Relaxed structures: Pm-3m FeCo(110) on Pm-3m FeNi3(110)

3 cells of FeCo(110) on 2 of FeNi3(110), with [1-11] along [1-10]; the film is strained by +1.2% and +1.2% in the plane and −1.3% along its normal. The learned potential PET-MAD placed the film on the substrate, for up to three pairs of terminations. DFT then relaxed up to 6 Å on each side of the interface, with the rest of the substrate held and the rest of the film rigid, and the same atoms of each slab alone.

The interface (18 Co, 28 Fe and 30 Ni atoms), relaxed in r2SCAN+rVV10:
76
Lattice="0 4.9563 0 -7.0092 0 0 0 0 35.84" pbc="T T F"
Ni -5.257 1.239 6.5
Ni -1.752 1.239 6.5
Ni -5.257 3.717 6.5
Ni -1.752 3.717 6.5
Fe -3.505 0 7.739
Fe 0 0 7.739
Ni -3.505 2.478 7.739
Ni 0 2.478 7.739
Ni -5.257 1.239 8.979
Ni -1.752 1.239 8.979
Ni -5.257 3.717 8.979
Ni -1.752 3.717 8.979
Ni -3.505 0 10.217
Ni 0 0 10.217
Fe -3.505 2.478 10.217
Fe 0 2.478 10.217
Ni -5.257 1.239 11.457
Ni -1.752 1.239 11.457
Ni -5.257 3.717 11.457
Ni -1.752 3.717 11.457
Ni -7.006 2.479 12.697
Ni -3.507 2.476 12.692
Fe -3.503 4.954 12.7
Fe -0.001 4.955 12.692
Ni -5.258 1.231 13.935
Ni -1.751 1.237 13.904
Ni -5.257 3.72 13.934
Ni -1.752 3.714 13.912
Ni -6.984 0.011 15.154
Fe -6.949 2.491 15.199
Fe -3.561 2.459 15.182
Ni -3.534 4.937 15.17
Ni -1.74 1.271 16.284
Ni -1.749 3.698 16.304
Ni -5.251 1.219 16.52
Ni -5.283 3.728 16.522
Fe -3.258 0.179 17.634
Ni -0.103 2.326 17.628
Ni -3.445 2.654 17.571
Fe -0.169 4.797 17.609
Fe -1.697 2.867 19.324
Co -1.621 0.34 19.503
Fe -6.209 1.124 19.516
Co -3.952 1.785 19.625
Co -6.302 3.602 19.558
Fe -4.042 4.26 19.599
Co -5.144 0.242 21.546
Fe -2.781 1.064 21.502
Co -0.468 1.927 21.471
Fe -5.138 2.717 21.499
Co -2.778 3.54 21.506
Fe -0.467 4.399 21.462
Co -1.624 0.247 23.49
Fe -6.309 1.085 23.47
Co -3.963 1.897 23.491
Fe -1.623 2.725 23.471
Co -6.307 3.559 23.486
Fe -3.963 4.37 23.48
Co -5.134 0.247 25.463
Fe -2.797 1.073 25.463
Co -0.461 1.899 25.463
Fe -5.134 2.725 25.463
Co -2.797 3.552 25.463
Fe -0.461 4.378 25.463
Co -1.629 0.247 27.436
Fe -6.302 1.073 27.436
Co -3.965 1.899 27.436
Fe -1.629 2.725 27.436
Co -6.302 3.552 27.436
Fe -3.965 4.378 27.436
Co -5.134 0.247 29.41
Fe -2.797 1.073 29.41
Co -0.461 1.899 29.41
Fe -5.134 2.725 29.41
Co -2.797 3.552 29.41
Fe -0.461 4.378 29.41

The strained slab of Pm-3m FeCo(110) alone (18 Co and 18 Fe atoms), relaxed in r2SCAN+rVV10:
36
Lattice="0 4.9563 0 -7.0092 0 0 0 0 23.04" pbc="T T F"
Fe -6.407 0.809 6.566
Co -4.071 1.636 6.631
Fe -1.735 2.462 6.566
Co -6.407 3.288 6.631
Fe -4.071 4.114 6.566
Co -1.734 4.94 6.631
Fe -2.902 0.81 8.52
Co -0.566 1.636 8.544
Fe -5.239 2.462 8.52
Co -2.902 3.288 8.544
Fe -0.566 4.114 8.52
Co -5.239 4.941 8.544
Fe -6.408 0.809 10.523
Co -4.071 1.635 10.53
Fe -1.735 2.461 10.523
Co -6.408 3.287 10.53
Fe -4.071 4.113 10.523
Co -1.735 4.939 10.53
Fe -2.903 0.809 12.507
Co -0.567 1.635 12.507
Fe -5.239 2.461 12.507
Co -2.903 3.287 12.507
Fe -0.567 4.113 12.507
Co -5.239 4.939 12.507
Fe -6.408 0.809 14.48
Co -4.071 1.635 14.48
Fe -1.735 2.461 14.48
Co -6.408 3.287 14.48
Fe -4.071 4.113 14.48
Co -1.735 4.939 14.48
Fe -2.903 0.809 16.454
Co -0.567 1.635 16.454
Fe -5.239 2.461 16.454
Co -2.903 3.287 16.454
Fe -0.567 4.113 16.454
Co -5.239 4.939 16.454

The interface (18 Co, 28 Fe and 30 Ni atoms), relaxed in r2SCAN+rVV10:
76
Lattice="0 4.9563 0 -7.0092 0 0 0 0 36" pbc="T T F"
Ni -3.505 0 6.529
Ni 0 0 6.529
Fe -3.505 2.478 6.529
Fe 0 2.478 6.529
Ni -5.257 1.239 7.769
Ni -1.752 1.239 7.769
Ni -5.257 3.717 7.769
Ni -1.752 3.717 7.769
Fe -3.505 0 9.008
Fe 0 0 9.008
Ni -3.505 2.478 9.008
Ni 0 2.478 9.008
Ni -5.257 1.239 10.247
Ni -1.752 1.239 10.247
Ni -5.257 3.717 10.247
Ni -1.752 3.717 10.247
Ni -3.505 0 11.486
Ni 0 0 11.486
Fe -3.505 2.478 11.486
Fe 0 2.478 11.486
Ni -5.254 1.24 12.715
Ni -1.754 1.242 12.717
Ni -5.255 3.717 12.72
Ni -1.754 3.719 12.714
Fe -3.502 0.002 13.98
Fe 0 0.002 13.968
Ni -3.503 2.478 13.961
Ni 0 2.481 13.956
Ni -5.247 1.24 15.175
Ni -1.761 1.256 15.183
Ni -5.242 3.709 15.189
Ni -1.764 3.723 15.175
Ni -0.011 0.004 16.387
Ni -3.483 0.013 16.462
Fe -3.501 2.482 16.525
Fe -0.001 2.502 16.451
Ni -1.7 1.091 17.618
Ni -5.314 1.352 17.567
Ni -1.732 3.588 17.607
Ni -5.282 3.892 17.6
Fe -3.811 1.114 19.336
Fe -6.298 2.748 19.385
Co -3.835 3.593 19.433
Co -6.274 0.279 19.462
Co -1.582 2.101 19.642
Fe -1.561 4.569 19.621
Co -5.057 1.985 21.408
Fe -5.056 4.464 21.387
Co -2.746 0.383 21.497
Fe -0.369 1.188 21.463
Fe -2.747 2.858 21.486
Co -0.368 3.658 21.493
Co -6.217 0.352 23.442
Fe -3.903 1.194 23.442
Fe -6.217 2.829 23.433
Fe -1.551 4.495 23.448
Co -1.553 2.015 23.457
Co -3.901 3.673 23.451
Co -2.724 0.359 25.428
Fe -0.387 1.185 25.428
Co -5.06 2.012 25.428
Fe -2.724 2.838 25.428
Co -0.387 3.664 25.428
Fe -5.06 4.49 25.428
Co -6.228 0.359 27.401
Fe -3.892 1.185 27.401
Co -1.555 2.012 27.401
Fe -6.228 2.838 27.401
Co -3.892 3.664 27.401
Fe -1.555 4.49 27.401
Co -2.724 0.359 29.375
Fe -0.387 1.185 29.375
Co -5.06 2.012 29.375
Fe -2.724 2.838 29.375
Co -0.387 3.664 29.375
Fe -5.06 4.49 29.375
